Relaxed surfaces of VCr2C (Cmcm)

Miller indices refer to the conventional cell with roughly a = 2.9 Å, b = 8.4 Å, c = 6.6 Å. A slab's termination, or an adsorbate's site, needn't be the most stable one. Unless it was free, the lattice is the bulk crystal's, which may come from another functional.

A (041) slab with N added as an adsorbate (30 C, 60 Cr, 1 N and 30 V atoms), relaxed in r2SCAN with the first 60 atoms held:
121
Lattice="8.649 0 0 1.4415 13.782 0 0 0 23.8636" pbc="T T F"
Cr 1.441 11.656 6.007
Cr 4.324 11.656 6.007
Cr 7.207 11.656 6.007
C 2.883 0.529 6.629
C 5.766 0.529 6.629
C 8.649 0.529 6.629
Cr 1.441 1.807 6.614
Cr 4.324 1.807 6.614
Cr 7.207 1.807 6.614
V 2.883 7.404 6.829
V 5.766 7.404 6.829
V 8.649 7.404 6.829
Cr 1.441 9.583 6.769
Cr 4.324 9.583 6.769
Cr 7.207 9.583 6.769
V 2.883 3.965 6.905
V 5.766 3.965 6.905
V 8.649 3.965 6.905
C 2.883 11.001 7.258
C 5.766 11.001 7.258
C 8.649 11.001 7.258
Cr 2.883 13.117 7.254
Cr 5.766 13.117 7.254
Cr 8.649 13.117 7.254
Cr 1.441 5.68 7.961
Cr 4.324 5.68 7.961
Cr 7.207 5.68 7.961
C 1.441 7.901 8.336
C 4.324 7.901 8.336
C 7.207 7.901 8.336
Cr 2.883 9.358 8.599
Cr 5.766 9.358 8.599
Cr 8.649 9.358 8.599
V 2.883 1.09 8.691
V 5.766 1.09 8.691
V 8.649 1.09 8.691
Cr 1.441 3.238 8.752
Cr 4.324 3.238 8.752
Cr 7.207 3.238 8.752
V 1.441 11.537 8.784
V 4.324 11.537 8.784
V 7.207 11.537 8.784
C 2.883 4.702 9.105
C 5.766 4.702 9.105
C 8.649 4.702 9.105
Cr 2.883 6.884 9.412
Cr 5.766 6.884 9.412
Cr 8.649 6.884 9.412
Cr 2.883 13.207 9.968
Cr 5.766 13.207 9.968
Cr 8.649 13.207 9.968
C 1.441 1.611 10.295
C 4.324 1.611 10.295
C 7.207 1.611 10.295
Cr 2.883 3.043 10.599
Cr 5.766 3.043 10.599
Cr 8.649 3.043 10.599
V 1.441 8.627 10.628
V 4.324 8.627 10.628
V 7.207 8.627 10.628
V 1.437 5.16 10.736
V 4.324 5.167 10.721
V 7.212 5.161 10.736
Cr 2.885 10.764 10.787
Cr 5.764 10.764 10.787
Cr 8.649 10.771 10.789
C 1.442 12.185 11.068
C 4.324 12.184 11.064
C 7.207 12.185 11.069
Cr 2.883 0.615 11.392
Cr 5.767 0.613 11.392
Cr 8.648 0.613 11.392
Cr 2.845 6.885 11.915
Cr 5.804 6.884 11.915
Cr 8.649 6.887 11.929
C 8.649 9.127 12.238
C 2.867 9.15 12.258
C 5.783 9.15 12.258
V 1.442 2.26 12.595
V 4.324 2.256 12.599
V 7.207 2.258 12.596
V 2.883 12.764 12.617
V 5.766 12.764 12.618
V 8.649 12.751 12.643
Cr 1.439 10.597 12.696
Cr 4.325 10.601 12.72
Cr 7.211 10.596 12.696
Cr 2.884 4.466 12.806
Cr 5.765 4.465 12.807
Cr 8.648 4.452 12.795
C 4.324 5.896 13.001
C 1.447 5.924 13.078
C 7.202 5.923 13.079
Cr 4.324 8.081 13.218
Cr 1.419 8.114 13.372
Cr 7.23 8.114 13.372
Cr 2.882 0.636 14.13
Cr 5.765 0.639 14.134
Cr 8.649 0.643 14.133
C 2.878 2.776 14.116
C 5.77 2.777 14.116
C 8.649 2.788 14.123
V 8.649 9.751 14.47
Cr 1.446 4.218 14.607
Cr 4.325 4.19 14.599
Cr 7.203 4.215 14.611
V 8.649 6.414 14.55
V 2.975 6.506 14.581
V 5.673 6.505 14.581
V 2.959 9.414 14.629
V 5.69 9.414 14.629
Cr 4.324 11.862 14.64
Cr 1.454 11.908 14.692
Cr 7.194 11.907 14.692
C 2.894 13.181 14.691
C 5.754 13.178 14.691
C 8.649 13.186 14.722
N 4.324 7.965 15.172
Cr 1.439 2.138 15.365
Cr 4.324 2.132 15.365
Cr 7.208 2.134 15.365

A (041) slab with N added as an adsorbate (30 C, 60 Cr, 1 N and 30 V atoms), relaxed in r2SCAN with the first 60 atoms held:
121
Lattice="8.649 0 0 1.4415 13.782 0 0 0 23.8636" pbc="T T F"
Cr 1.441 11.656 6.007
Cr 4.324 11.656 6.007
Cr 7.207 11.656 6.007
C 2.883 0.529 6.629
C 5.766 0.529 6.629
C 8.649 0.529 6.629
Cr 1.441 1.807 6.614
Cr 4.324 1.807 6.614
Cr 7.207 1.807 6.614
V 2.883 7.404 6.829
V 5.766 7.404 6.829
V 8.649 7.404 6.829
Cr 1.441 9.583 6.769
Cr 4.324 9.583 6.769
Cr 7.207 9.583 6.769
V 2.883 3.965 6.905
V 5.766 3.965 6.905
V 8.649 3.965 6.905
C 2.883 11.001 7.258
C 5.766 11.001 7.258
C 8.649 11.001 7.258
Cr 2.883 13.117 7.254
Cr 5.766 13.117 7.254
Cr 8.649 13.117 7.254
Cr 1.441 5.68 7.961
Cr 4.324 5.68 7.961
Cr 7.207 5.68 7.961
C 1.441 7.901 8.336
C 4.324 7.901 8.336
C 7.207 7.901 8.336
Cr 2.883 9.358 8.599
Cr 5.766 9.358 8.599
Cr 8.649 9.358 8.599
V 2.883 1.09 8.691
V 5.766 1.09 8.691
V 8.649 1.09 8.691
Cr 1.441 3.238 8.752
Cr 4.324 3.238 8.752
Cr 7.207 3.238 8.752
V 1.441 11.537 8.784
V 4.324 11.537 8.784
V 7.207 11.537 8.784
C 2.883 4.702 9.105
C 5.766 4.702 9.105
C 8.649 4.702 9.105
Cr 2.883 6.884 9.412
Cr 5.766 6.884 9.412
Cr 8.649 6.884 9.412
Cr 2.883 13.207 9.968
Cr 5.766 13.207 9.968
Cr 8.649 13.207 9.968
C 1.441 1.611 10.295
C 4.324 1.611 10.295
C 7.207 1.611 10.295
Cr 2.883 3.043 10.599
Cr 5.766 3.043 10.599
Cr 8.649 3.043 10.599
V 1.441 8.627 10.628
V 4.324 8.627 10.628
V 7.207 8.627 10.628
V 1.443 5.185 10.731
V 4.324 5.187 10.731
V 7.206 5.186 10.73
Cr 2.89 10.768 10.785
Cr 5.76 10.768 10.785
Cr 8.649 10.772 10.786
C 1.444 12.193 11.068
C 4.324 12.206 11.079
C 7.205 12.193 11.069
Cr 2.883 0.615 11.389
Cr 5.765 0.61 11.391
Cr 8.65 0.61 11.391
Cr 2.882 6.923 11.939
Cr 5.766 6.923 11.939
Cr 8.648 6.915 11.935
C 8.649 9.109 12.244
C 2.884 9.131 12.288
C 5.766 9.13 12.287
V 1.443 2.265 12.582
V 4.323 2.268 12.582
V 7.207 2.263 12.584
V 8.649 12.75 12.646
V 5.762 12.752 12.65
Cr 1.442 10.58 12.657
Cr 4.325 10.6 12.661
Cr 7.207 10.58 12.658
V 2.887 12.753 12.651
Cr 8.647 4.444 12.755
Cr 2.884 4.454 12.762
Cr 5.764 4.452 12.761
C 1.441 5.902 13.013
C 4.324 5.907 13.022
C 7.207 5.901 13.012
Cr 1.431 8.109 13.386
Cr 4.324 8.104 13.391
Cr 7.219 8.108 13.385
Cr 2.882 0.688 14.113
Cr 5.771 0.683 14.118
Cr 8.643 0.684 14.118
C 2.883 2.806 14.1
C 5.767 2.805 14.102
C 8.648 2.805 14.103
V 8.648 9.807 14.442
V 2.88 6.397 14.531
V 5.769 6.397 14.53
V 8.648 6.395 14.521
Cr 1.439 4.226 14.588
Cr 4.327 4.223 14.595
Cr 7.207 4.227 14.59
V 2.968 9.681 14.642
V 5.677 9.672 14.647
Cr 1.436 11.97 14.684
Cr 7.212 11.969 14.684
C 8.648 13.242 14.717
C 2.883 13.259 14.719
C 5.765 13.258 14.717
Cr 4.324 12.008 14.823
Cr 1.44 2.155 15.354
Cr 4.325 2.152 15.353
Cr 7.206 2.165 15.361
N 4.326 10.348 15.686

A (041) slab (30 C, 60 Cr and 30 V atoms), relaxed in r2SCAN with the first 60 atoms held:
120
Lattice="8.649 0 0 1.4415 13.782 0 0 0 23.8636" pbc="T T F"
Cr 1.441 11.656 6.007
Cr 4.324 11.656 6.007
Cr 7.207 11.656 6.007
C 2.883 0.529 6.629
C 5.766 0.529 6.629
C 8.649 0.529 6.629
Cr 1.441 1.807 6.614
Cr 4.324 1.807 6.614
Cr 7.207 1.807 6.614
V 2.883 7.404 6.829
V 5.766 7.404 6.829
V 8.649 7.404 6.829
Cr 1.441 9.583 6.769
Cr 4.324 9.583 6.769
Cr 7.207 9.583 6.769
V 2.883 3.965 6.905
V 5.766 3.965 6.905
V 8.649 3.965 6.905
C 2.883 11.001 7.258
C 5.766 11.001 7.258
C 8.649 11.001 7.258
Cr 2.883 13.117 7.254
Cr 5.766 13.117 7.254
Cr 8.649 13.117 7.254
Cr 1.441 5.68 7.961
Cr 4.324 5.68 7.961
Cr 7.207 5.68 7.961
C 1.441 7.901 8.336
C 4.324 7.901 8.336
C 7.207 7.901 8.336
Cr 2.883 9.358 8.599
Cr 5.766 9.358 8.599
Cr 8.649 9.358 8.599
V 2.883 1.09 8.691
V 5.766 1.09 8.691
V 8.649 1.09 8.691
Cr 1.441 3.238 8.752
Cr 4.324 3.238 8.752
Cr 7.207 3.238 8.752
V 1.441 11.537 8.784
V 4.324 11.537 8.784
V 7.207 11.537 8.784
C 2.883 4.702 9.105
C 5.766 4.702 9.105
C 8.649 4.702 9.105
Cr 2.883 6.884 9.412
Cr 5.766 6.884 9.412
Cr 8.649 6.884 9.412
Cr 2.883 13.207 9.968
Cr 5.766 13.207 9.968
Cr 8.649 13.207 9.968
C 1.441 1.611 10.295
C 4.324 1.611 10.295
C 7.207 1.611 10.295
Cr 2.883 3.043 10.599
Cr 5.766 3.043 10.599
Cr 8.649 3.043 10.599
V 1.441 8.627 10.628
V 4.324 8.627 10.628
V 7.207 8.627 10.628
V 1.441 5.189 10.734
V 4.324 5.19 10.735
V 7.207 5.19 10.734
Cr 2.883 10.774 10.764
Cr 5.766 10.774 10.764
Cr 8.649 10.774 10.764
C 1.441 12.206 11.067
C 4.324 12.206 11.068
C 7.207 12.206 11.067
Cr 2.883 0.612 11.395
Cr 5.766 0.612 11.395
Cr 8.649 0.612 11.395
Cr 2.882 6.933 11.951
Cr 5.766 6.933 11.951
Cr 8.648 6.933 11.951
C 2.883 9.116 12.258
C 5.766 9.116 12.258
C 8.649 9.115 12.256
V 1.441 2.28 12.581
V 4.325 2.279 12.581
V 7.208 2.28 12.581
Cr 1.442 10.579 12.612
Cr 4.324 10.581 12.614
Cr 7.207 10.58 12.612
V 2.882 12.729 12.672
V 5.766 12.729 12.671
V 8.649 12.728 12.672
Cr 2.882 4.459 12.763
Cr 5.765 4.459 12.763
Cr 8.648 4.459 12.763
C 1.44 5.917 13.026
C 4.324 5.917 13.026
C 7.207 5.917 13.026
Cr 1.441 8.137 13.401
Cr 4.324 8.137 13.402
Cr 7.207 8.137 13.401
Cr 2.883 0.7 14.111
Cr 5.766 0.7 14.112
Cr 8.648 0.7 14.112
C 2.883 2.817 14.104
C 5.766 2.817 14.104
C 8.649 2.817 14.105
V 2.883 6.414 14.534
V 5.765 6.414 14.534
V 8.648 6.415 14.534
V 2.882 9.845 14.462
V 5.766 9.845 14.462
V 8.649 9.851 14.457
Cr 1.441 4.235 14.593
Cr 4.324 4.235 14.595
Cr 7.207 4.236 14.593
Cr 1.443 12.008 14.749
Cr 4.325 12.007 14.747
Cr 7.206 12.009 14.749
C 2.883 13.286 14.735
C 5.765 13.286 14.734
C 8.649 13.284 14.734
Cr 1.441 2.164 15.356
Cr 4.324 2.163 15.356
Cr 7.206 2.164 15.357

A (021) slab with H added as an adsorbate (18 C, 36 Cr, 1 H and 18 V atoms), relaxed in r2SCAN with the first 36 atoms held:
73
Lattice="-8.649 0 0 -4.3245 -7.7784 0 0 0 24.1318" pbc="T T F"
V -10.09 -7.729 6.239
V -7.207 -7.729 6.239
V -4.324 -7.729 6.239
Cr -7.207 -2.056 6.415
Cr -4.324 -2.056 6.415
Cr -1.441 -2.056 6.415
Cr -11.532 -5.796 6.749
Cr -8.649 -5.796 6.749
Cr -5.766 -5.796 6.749
C -8.649 -3.299 6.79
C -5.766 -3.299 6.79
C -2.883 -3.299 6.79
Cr -10.09 -4.216 7.744
Cr -7.207 -4.216 7.744
Cr -4.324 -4.216 7.744
C -10.09 -6.368 8.091
C -7.207 -6.368 8.091
C -4.324 -6.368 8.091
Cr -7.207 -0.094 8.177
Cr -4.324 -0.094 8.177
Cr -1.441 -0.094 8.177
V -8.649 -2.163 8.611
V -5.766 -2.163 8.611
V -2.883 -2.163 8.611
V -11.532 -5.446 9.495
V -8.649 -5.446 9.495
V -5.766 -5.446 9.495
Cr -10.09 -7.581 9.997
Cr -7.207 -7.581 9.997
Cr -4.324 -7.581 9.997
C -7.207 -1.283 10.053
C -4.324 -1.283 10.053
C -1.441 -1.283 10.053
Cr -10.09 -3.501 10.286
Cr -7.207 -3.501 10.286
Cr -4.324 -3.501 10.286
Cr -8.65 -1.981 11.344
Cr -5.765 -1.981 11.344
Cr -2.883 -1.982 11.345
Cr -10.088 -5.677 11.634
Cr -7.207 -5.677 11.64
Cr -4.327 -5.677 11.634
C -8.649 -4.197 11.581
C -5.766 -4.197 11.581
C -2.883 -4.197 11.578
V -7.207 -0.021 12.126
V -4.323 -0.02 12.134
V -1.443 -0.02 12.134
V -10.094 -3.323 13.027
V -7.207 -3.32 13.018
V -4.321 -3.323 13.027
Cr -11.532 -5.381 13.447
C -10.09 -6.887 13.54
C -7.207 -6.891 13.546
C -4.325 -6.887 13.54
Cr -8.651 -5.383 13.466
Cr -5.764 -5.383 13.466
Cr -8.653 -1.272 13.874
Cr -5.762 -1.272 13.874
Cr -2.883 -1.268 13.877
C -7.207 -2.178 14.831
C -4.315 -2.179 14.839
C -1.451 -2.179 14.839
Cr -11.532 -7.484 14.864
Cr -8.659 -7.481 14.88
Cr -5.755 -7.481 14.88
Cr -8.653 -3.411 15.208
Cr -5.762 -3.411 15.208
Cr -2.883 -3.426 15.254
V -10.104 -5.538 15.402
V -7.207 -5.543 15.388
V -4.311 -5.538 15.402
H -2.883 -4.711 16.433

A (021) slab with H added as an adsorbate (18 C, 36 Cr, 1 H and 18 V atoms), relaxed in r2SCAN with the first 36 atoms held:
73
Lattice="-8.649 0 0 -4.3245 -7.7784 0 0 0 24.1318" pbc="T T F"
V -10.09 -7.729 6.239
V -7.207 -7.729 6.239
V -4.324 -7.729 6.239
Cr -7.207 -2.056 6.415
Cr -4.324 -2.056 6.415
Cr -1.441 -2.056 6.415
Cr -11.532 -5.796 6.749
Cr -8.649 -5.796 6.749
Cr -5.766 -5.796 6.749
C -8.649 -3.299 6.79
C -5.766 -3.299 6.79
C -2.883 -3.299 6.79
Cr -10.09 -4.216 7.744
Cr -7.207 -4.216 7.744
Cr -4.324 -4.216 7.744
C -10.09 -6.368 8.091
C -7.207 -6.368 8.091
C -4.324 -6.368 8.091
Cr -7.207 -0.094 8.177
Cr -4.324 -0.094 8.177
Cr -1.441 -0.094 8.177
V -8.649 -2.163 8.611
V -5.766 -2.163 8.611
V -2.883 -2.163 8.611
V -11.532 -5.446 9.495
V -8.649 -5.446 9.495
V -5.766 -5.446 9.495
Cr -10.09 -7.581 9.997
Cr -7.207 -7.581 9.997
Cr -4.324 -7.581 9.997
C -7.207 -1.283 10.053
C -4.324 -1.283 10.053
C -1.441 -1.283 10.053
Cr -10.09 -3.501 10.286
Cr -7.207 -3.501 10.286
Cr -4.324 -3.501 10.286
Cr -8.648 -1.983 11.343
Cr -5.766 -1.984 11.347
Cr -2.884 -1.983 11.343
Cr -10.09 -5.675 11.633
Cr -7.208 -5.678 11.634
Cr -4.324 -5.678 11.634
C -8.649 -4.195 11.58
C -5.766 -4.2 11.58
C -2.882 -4.195 11.58
V -7.206 -0.023 12.129
V -4.326 -0.023 12.129
V -1.442 -0.019 12.125
V -10.09 -3.319 13.032
V -7.209 -3.327 13.027
V -4.323 -3.327 13.028
C -10.09 -6.894 13.534
C -7.211 -6.892 13.536
C -4.321 -6.892 13.536
Cr -11.532 -5.378 13.457
Cr -8.649 -5.378 13.457
Cr -5.766 -5.389 13.464
Cr -8.634 -1.272 13.865
Cr -5.766 -1.273 13.887
Cr -2.898 -1.272 13.865
C -7.212 -2.192 14.84
C -4.32 -2.192 14.84
C -1.442 -2.114 14.814
Cr -11.53 -7.472 14.877
Cr -8.651 -7.473 14.877
Cr -5.766 -7.482 14.869
Cr -5.766 -3.433 15.211
Cr -8.684 -3.383 15.262
Cr -2.847 -3.383 15.262
V -10.09 -5.559 15.361
V -7.21 -5.534 15.382
V -4.322 -5.534 15.382
H -10.09 -4.018 16.357

A (021) slab with N added as an adsorbate (18 C, 36 Cr, 1 N and 18 V atoms), relaxed in r2SCAN with the first 36 atoms held:
73
Lattice="-8.649 0 0 -4.3245 -7.7784 0 0 0 24.1318" pbc="T T F"
V -10.09 -7.729 6.239
V -7.207 -7.729 6.239
V -4.324 -7.729 6.239
Cr -7.207 -2.056 6.415
Cr -4.324 -2.056 6.415
Cr -1.441 -2.056 6.415
Cr -11.532 -5.796 6.749
Cr -8.649 -5.796 6.749
Cr -5.766 -5.796 6.749
C -8.649 -3.299 6.79
C -5.766 -3.299 6.79
C -2.883 -3.299 6.79
Cr -10.09 -4.216 7.744
Cr -7.207 -4.216 7.744
Cr -4.324 -4.216 7.744
C -10.09 -6.368 8.091
C -7.207 -6.368 8.091
C -4.324 -6.368 8.091
Cr -7.207 -0.094 8.177
Cr -4.324 -0.094 8.177
Cr -1.441 -0.094 8.177
V -8.649 -2.163 8.611
V -5.766 -2.163 8.611
V -2.883 -2.163 8.611
V -11.532 -5.446 9.495
V -8.649 -5.446 9.495
V -5.766 -5.446 9.495
Cr -10.09 -7.581 9.997
Cr -7.207 -7.581 9.997
Cr -4.324 -7.581 9.997
C -7.207 -1.283 10.053
C -4.324 -1.283 10.053
C -1.441 -1.283 10.053
Cr -10.09 -3.501 10.286
Cr -7.207 -3.501 10.286
Cr -4.324 -3.501 10.286
Cr -8.647 -1.979 11.344
Cr -5.768 -1.979 11.344
Cr -2.883 -1.978 11.34
C -8.651 -4.205 11.576
C -5.763 -4.205 11.576
C -2.883 -4.191 11.591
Cr -10.098 -5.675 11.654
Cr -7.207 -5.669 11.656
Cr -4.317 -5.675 11.654
V -11.532 -7.768 12.116
V -4.325 -0.016 12.117
V -1.441 -0.016 12.117
V -10.091 -3.311 13.009
V -7.207 -3.317 13.003
V -4.324 -3.311 13.009
C -10.094 -6.865 13.548
C -7.207 -6.899 13.513
C -4.321 -6.865 13.548
Cr -8.655 -5.385 13.482
Cr -5.76 -5.385 13.482
Cr -11.532 -5.349 13.504
Cr -8.648 -1.272 13.87
Cr -5.767 -1.272 13.87
Cr -2.883 -1.271 13.877
Cr -11.532 -7.523 14.837
C -7.207 -2.201 14.828
C -4.324 -2.185 14.83
C -1.442 -2.185 14.831
Cr -8.645 -7.486 14.858
Cr -5.77 -7.486 14.858
Cr -8.644 -3.452 15.158
Cr -5.771 -3.451 15.158
Cr -2.883 -3.376 15.28
V -7.207 -5.559 15.387
V -10.16 -5.572 15.586
V -4.255 -5.571 15.586
N -2.883 -4.818 16.536

A (021) slab with N added as an adsorbate (18 C, 36 Cr, 1 N and 18 V atoms), relaxed in r2SCAN with the first 36 atoms held:
73
Lattice="-8.649 0 0 -4.3245 -7.7784 0 0 0 24.1318" pbc="T T F"
V -10.09 -7.729 6.239
V -7.207 -7.729 6.239
V -4.324 -7.729 6.239
Cr -7.207 -2.056 6.415
Cr -4.324 -2.056 6.415
Cr -1.441 -2.056 6.415
Cr -11.532 -5.796 6.749
Cr -8.649 -5.796 6.749
Cr -5.766 -5.796 6.749
C -8.649 -3.299 6.79
C -5.766 -3.299 6.79
C -2.883 -3.299 6.79
Cr -10.09 -4.216 7.744
Cr -7.207 -4.216 7.744
Cr -4.324 -4.216 7.744
C -10.09 -6.368 8.091
C -7.207 -6.368 8.091
C -4.324 -6.368 8.091
Cr -7.207 -0.094 8.177
Cr -4.324 -0.094 8.177
Cr -1.441 -0.094 8.177
V -8.649 -2.163 8.611
V -5.766 -2.163 8.611
V -2.883 -2.163 8.611
V -11.532 -5.446 9.495
V -8.649 -5.446 9.495
V -5.766 -5.446 9.495
Cr -10.09 -7.581 9.997
Cr -7.207 -7.581 9.997
Cr -4.324 -7.581 9.997
C -7.207 -1.283 10.053
C -4.324 -1.283 10.053
C -1.441 -1.283 10.053
Cr -10.09 -3.501 10.286
Cr -7.207 -3.501 10.286
Cr -4.324 -3.501 10.286
Cr -8.647 -1.975 11.345
Cr -5.768 -1.975 11.345
Cr -2.883 -1.979 11.338
C -8.65 -4.196 11.587
C -5.765 -4.196 11.587
C -2.883 -4.204 11.589
Cr -10.092 -5.677 11.65
Cr -7.207 -5.667 11.66
Cr -4.323 -5.677 11.65
V -7.207 -0.008 12.115
V -4.327 -0.008 12.114
V -1.439 -0.008 12.114
V -10.092 -3.311 13.008
V -7.207 -3.305 13.012
V -4.323 -3.311 13.008
C -7.207 -6.871 13.514
Cr -11.532 -5.382 13.493
Cr -8.653 -5.355 13.487
Cr -5.762 -5.355 13.487
C -10.09 -6.873 13.554
C -4.325 -6.873 13.554
Cr -8.658 -1.265 13.872
Cr -5.757 -1.265 13.872
Cr -2.883 -1.269 13.869
Cr -8.627 -7.469 14.841
Cr -5.788 -7.469 14.841
C -7.207 -2.183 14.834
C -4.32 -2.174 14.835
C -1.446 -2.174 14.835
Cr -11.532 -7.524 14.865
Cr -8.663 -3.406 15.212
Cr -5.752 -3.406 15.212
Cr -2.883 -3.424 15.173
V -7.207 -5.505 15.378
V -10.136 -5.598 15.575
V -4.279 -5.598 15.575
N -11.532 -6.422 16.436

A (010) slab with OH added as an adsorbate (18 C, 36 Cr, 1 H, 1 O and 18 V atoms), relaxed in r2SCAN with the first 36 atoms held:
74
Lattice="2.883 6.5686 0 -8.649 0 0 0 0 26.1393" pbc="T T F"
V -5.766 4.926 6.179
V -2.883 4.926 6.179
V 0 4.926 6.179
Cr -7.207 0.441 6.791
Cr -4.324 0.441 6.791
Cr -1.441 0.441 6.791
Cr -7.207 2.844 6.791
Cr -4.324 2.844 6.791
Cr -1.441 2.844 6.791
C -5.766 1.642 7.669
C -2.883 1.642 7.669
C 0 1.642 7.669
C -4.324 4.926 7.723
C -1.441 4.926 7.723
C 1.441 4.926 7.723
Cr -5.766 3.623 8.469
Cr -2.883 3.623 8.469
Cr 0 3.623 8.469
Cr -5.766 6.229 8.469
Cr -2.883 6.229 8.469
Cr 0 6.229 8.469
V -7.207 1.642 9.302
V -4.324 1.642 9.302
V -1.441 1.642 9.302
V -4.324 4.926 10.158
V -1.441 4.926 10.158
V 1.441 4.926 10.158
Cr -5.766 0.379 10.998
Cr -2.883 0.379 10.998
Cr 0 0.379 10.998
Cr -5.766 2.905 10.998
Cr -2.883 2.905 10.998
Cr 0 2.905 10.998
C -7.207 1.642 11.744
C -4.324 1.642 11.744
C -1.441 1.642 11.744
C -5.764 4.928 11.894
C -2.883 4.927 11.897
C -0.001 4.928 11.894
Cr -4.325 3.661 12.645
Cr -1.441 3.661 12.644
Cr 1.442 3.665 12.638
Cr -4.323 6.191 12.645
Cr -1.444 6.191 12.646
Cr 1.442 6.193 12.645
V -5.763 1.646 13.479
V -2.883 1.642 13.486
V -0.005 1.643 13.481
V -5.764 4.924 14.325
V -2.884 4.916 14.344
V -0.001 4.922 14.324
Cr -7.207 0.338 15.162
Cr -4.328 0.344 15.176
Cr -1.439 0.339 15.178
Cr -7.209 2.945 15.151
Cr -4.299 2.954 15.182
Cr -1.467 2.95 15.184
C -2.883 1.62 15.868
C -0.001 1.64 15.884
C -5.765 1.655 15.878
C -4.326 4.923 15.968
C -1.448 4.917 15.955
C 1.449 4.928 15.954
Cr -5.785 3.714 16.832
Cr 0.021 3.714 16.824
Cr -5.764 6.124 16.848
Cr -0.009 6.075 16.832
Cr -2.878 6.157 16.856
Cr -2.885 3.88 16.97
V -7.207 1.642 17.431
V -4.317 1.694 17.46
V -1.45 1.68 17.459
O -2.879 2.597 18.57
H -2.874 2.921 19.476

A (041) slab with OH added as an adsorbate (30 C, 60 Cr, 1 H, 1 O and 30 V atoms), relaxed in r2SCAN with the first 60 atoms held:
122
Lattice="8.649 0 0 1.4415 13.782 0 0 0 23.8636" pbc="T T F"
Cr 1.441 11.656 6.007
Cr 4.324 11.656 6.007
Cr 7.207 11.656 6.007
C 2.883 0.529 6.629
C 5.766 0.529 6.629
C 8.649 0.529 6.629
Cr 1.441 1.807 6.614
Cr 4.324 1.807 6.614
Cr 7.207 1.807 6.614
V 2.883 7.404 6.829
V 5.766 7.404 6.829
V 8.649 7.404 6.829
Cr 1.441 9.583 6.769
Cr 4.324 9.583 6.769
Cr 7.207 9.583 6.769
V 2.883 3.965 6.905
V 5.766 3.965 6.905
V 8.649 3.965 6.905
C 2.883 11.001 7.258
C 5.766 11.001 7.258
C 8.649 11.001 7.258
Cr 2.883 13.117 7.254
Cr 5.766 13.117 7.254
Cr 8.649 13.117 7.254
Cr 1.441 5.68 7.961
Cr 4.324 5.68 7.961
Cr 7.207 5.68 7.961
C 1.441 7.901 8.336
C 4.324 7.901 8.336
C 7.207 7.901 8.336
Cr 2.883 9.358 8.599
Cr 5.766 9.358 8.599
Cr 8.649 9.358 8.599
V 2.883 1.09 8.691
V 5.766 1.09 8.691
V 8.649 1.09 8.691
Cr 1.441 3.238 8.752
Cr 4.324 3.238 8.752
Cr 7.207 3.238 8.752
V 1.441 11.537 8.784
V 4.324 11.537 8.784
V 7.207 11.537 8.784
C 2.883 4.702 9.105
C 5.766 4.702 9.105
C 8.649 4.702 9.105
Cr 2.883 6.884 9.412
Cr 5.766 6.884 9.412
Cr 8.649 6.884 9.412
Cr 2.883 13.207 9.968
Cr 5.766 13.207 9.968
Cr 8.649 13.207 9.968
C 1.441 1.611 10.295
C 4.324 1.611 10.295
C 7.207 1.611 10.295
Cr 2.883 3.043 10.599
Cr 5.766 3.043 10.599
Cr 8.649 3.043 10.599
V 1.441 8.627 10.628
V 4.324 8.627 10.628
V 7.207 8.627 10.628
V 1.441 5.19 10.74
V 4.322 5.187 10.736
V 7.21 5.188 10.736
Cr 2.886 10.775 10.76
Cr 5.766 10.775 10.759
Cr 8.646 10.774 10.759
C 1.441 12.207 11.063
C 4.325 12.206 11.068
C 7.207 12.205 11.066
Cr 2.881 0.613 11.394
Cr 5.766 0.611 11.397
Cr 8.65 0.613 11.395
Cr 5.765 6.936 11.95
Cr 2.882 6.93 11.965
Cr 8.649 6.929 11.965
C 2.889 9.117 12.25
C 5.766 9.114 12.259
C 8.644 9.117 12.25
V 1.441 2.308 12.57
V 4.325 2.285 12.573
V 7.207 2.285 12.573
Cr 1.442 10.583 12.597
Cr 4.33 10.577 12.61
Cr 7.202 10.576 12.61
V 2.882 12.722 12.674
V 5.767 12.721 12.671
V 8.648 12.718 12.672
Cr 2.859 4.456 12.788
Cr 5.765 4.462 12.758
Cr 8.671 4.456 12.788
C 1.441 5.918 13.013
C 4.316 5.915 13.026
C 7.215 5.915 13.026
Cr 4.322 8.138 13.414
Cr 7.21 8.137 13.413
Cr 1.442 8.155 13.374
Cr 2.894 0.695 14.088
Cr 5.766 0.7 14.107
Cr 8.637 0.696 14.089
C 2.883 2.821 14.105
C 5.766 2.804 14.096
C 8.649 2.821 14.105
V 2.878 9.882 14.438
V 8.654 9.885 14.437
V 5.765 6.416 14.521
V 5.766 9.849 14.465
Cr 4.35 4.235 14.586
Cr 7.182 4.235 14.586
V 2.87 6.386 14.562
V 8.661 6.385 14.562
C 2.884 13.31 14.733
C 5.769 13.291 14.729
C 8.644 13.289 14.731
Cr 1.441 4.145 14.76
Cr 1.445 12.021 14.756
Cr 4.324 12.018 14.753
Cr 7.205 12.01 14.751
Cr 1.441 2.068 15.335
Cr 4.32 2.173 15.352
Cr 7.211 2.174 15.352
O 1.442 5.806 15.902
H 1.442 5.778 16.862
